Relaxed structures from a DFT study of these cases:
- bis(ethylcyclopentadienyl)ruthenium adsorbed on a full inhibitor layer of tris(dimethylamino)(methyl)silane (bound by SiMe(NMe2)3 + H* → SiC5H15N2* + C2H7N; 0.7 per nm²) on methylated amorphous SiO2 (a model of SiOCH), with 2.8 Si-CH3 and 1.4 OH per nm²
- the reaction O-H* + Ru(EtCp)2 → O-Ru(EtCp)* + EtCpH (Ru(EtCp)2 = bis(ethylcyclopentadienyl)ruthenium) at a full inhibitor layer of tris(dimethylamino)(methyl)silane (bound by SiMe(NMe2)3 + H* → SiC5H15N2* + C2H7N; 0.7 per nm²) on methylated amorphous SiO2 (a model of SiOCH), with 2.8 Si-CH3 and 1.4 OH per nm²
- the reaction O-[C5H15N2Si]* + Ru(EtCp)2 → O-Ru(EtCp)* + [C5H15N2Si]EtCp (Ru(EtCp)2 = bis(ethylcyclopentadienyl)ruthenium) at a full inhibitor layer of tris(dimethylamino)(methyl)silane (bound by SiMe(NMe2)3 + H* → SiC5H15N2* + C2H7N; 0.7 per nm²) on methylated amorphous SiO2 (a model of SiOCH), with 2.8 Si-CH3 and 1.4 OH per nm²

They can include metastable forms and reference structures, such as a clean host or a free molecule. Learned potentials proposed many of the starting structures, and made any amorphous part.

A slab (C16H42N2O56RuSi30), relaxed in r2SCAN+rVV10 with the first 34 atoms held:
147
Lattice="12.0481 0 0 -0.1842 12.0409 0 0 0 30" pbc="T T F"
H 6.495 8.504 6
H 1.397 2.37 6.221
H 5.891 4.253 6.189
H 11.44 11.547 6.235
O 0.269 11.591 6.618
O 0.771 2.226 6.933
O 8.161 3.645 7.092
H 10.633 4.226 7.212
Si 6.606 3.958 7.436
Si 6.571 8.685 7.449
Si 0.771 0.764 7.654
O 7.192 10.182 7.744
H 2.94 4.14 7.884
Si 9.444 3.98 8.027
O 5.941 2.668 8.148
O 7.549 7.546 8.092
O 5.076 8.57 8.086
O 2.237 0.405 8.21
O 6.488 5.182 8.481
O 9.145 0.083 8.704
O 11.695 0.874 8.784
O 9.067 5.368 8.81
O 3.884 10.753 8.875
O 9.703 2.679 8.951
Si 7.654 6.183 8.968
Si 7.948 10.878 9.001
Si 3.326 0.06 9.346
Si 10.2 1.178 9.301
Si 4.285 9.267 9.312
O 8.806 9.659 9.647
O 2.968 8.441 9.835
O 6.863 11.426 10.101
O 5.329 9.28 10.562
O 2.308 11.819 10.685
Si 3.031 4.282 9.318
O 3.076 5.879 9.43
O 4.476 1.158 9.664
Si 5.368 2.51 9.661
O 4.386 3.734 10.002
O 1.816 3.548 10.104
O 7.323 6.385 10.54
Si 2.869 7.006 10.534
O 6.549 2.646 10.768
O 10.35 1.099 10.905
O 1.395 6.737 11.157
Si 9.18 9.479 11.214
O 11.767 3.259 11.542
O 10.656 10.014 11.526
Si 1.335 3.279 11.63
O 4.123 7.034 11.577
O 9.015 7.951 11.645
O 9.065 3.201 11.725
Si 7.092 11.503 11.731
Si 10.465 2.379 11.903
Si 4.997 8.382 11.919
O 7.932 0.895 12.034
Si 7.626 2.478 11.962
Si 7.716 7.033 11.967
Si 1.966 0.256 12.125
O 8.148 10.352 12.101
O 1.971 1.892 12.218
O 0.274 11.813 12.348
O 6.427 7.91 12.498
O 1.801 4.553 12.551
Si 1.184 6.071 12.619
Si 11.365 10.621 12.841
O 5.896 11.341 12.825
O 4.069 9.227 12.94
O 8.134 6.021 13.141
O 11.739 5.967 13.221
O 2.664 11.515 13.228
H 4.511 5.053 13.31
O 10.693 1.887 13.418
O 7.124 2.905 13.445
O 0.136 9.371 13.464
O 1.9 7.185 13.574
O 10.314 11.305 13.883
Si 3.313 10.228 13.971
H 9.979 8.372 14.107
H 8.307 8.903 14.122
Si 1.071 8.375 14.341
C 4.308 5.089 14.37
Si 10.21 0.765 14.475
Si 5.838 11.465 14.486
C 9.028 8.274 14.631
O 8.639 1.043 14.747
Si 8.572 6.49 14.682
Si 7.324 2.018 14.812
O 6.051 1.004 14.885
H 4.019 2.923 14.888
Si 11.543 6.026 14.872
H 4.433 7.287 14.853
O 2.251 9.369 14.871
O 4.404 10.86 14.965
O 9.982 5.764 15.129
H 1.345 1.599 15.238
C 4.041 3.954 15.211
C 4.285 6.271 15.187
H 8.085 10.652 15.221
O 0.075 7.537 15.326
H 0.073 3.733 15.435
H 2.901 0.806 15.535
H 1.516 4.761 15.522
H 6.796 9.48 15.544
C 7.047 10.54 15.507
H 9.172 8.653 15.642
C 0.447 4.716 15.734
O 7.462 6.049 15.719
O 11.025 0.961 15.838
Ru 5.796 5.003 15.819
C 2.006 1.213 16.015
C 7.474 3.045 16.334
H 8.219 3.839 16.254
H 11.142 9.913 16.32
C 3.874 4.427 16.542
C 4.047 5.859 16.549
H 6.924 10.942 16.519
H 2.326 2.066 16.633
H 6.488 3.427 16.73
N 1.344 0.185 16.793
H 0.316 4.807 16.814
Si 11.712 0.165 17.113
H 7.788 2.381 17.146
H 2.22 7.896 17.153
H 9.753 10.482 17.229
C 10.846 10.483 17.202
H 2.896 11.119 17.214
H 3.7 3.819 17.418
H 4.658 7.592 17.599
C 3.971 6.752 17.742
C 2.054 11.582 17.738
C 2.555 7.279 17.986
H 1.844 6.459 18.103
H 11.196 9.942 18.083
H 1.529 10.8 18.29
H 0.924 2.297 18.38
H 2.647 0.253 18.474
N 11.361 0.973 18.586
H 11.406 3.098 18.6
H 4.322 6.2 18.619
C -0.034 2.23 18.896
H 2.524 7.889 18.891
H 9.385 1.632 19.004
H 9.445 11.916 19.036
C 10.093 0.832 19.272
H 0.154 2.31 19.974
H 10.235 0.876 20.358
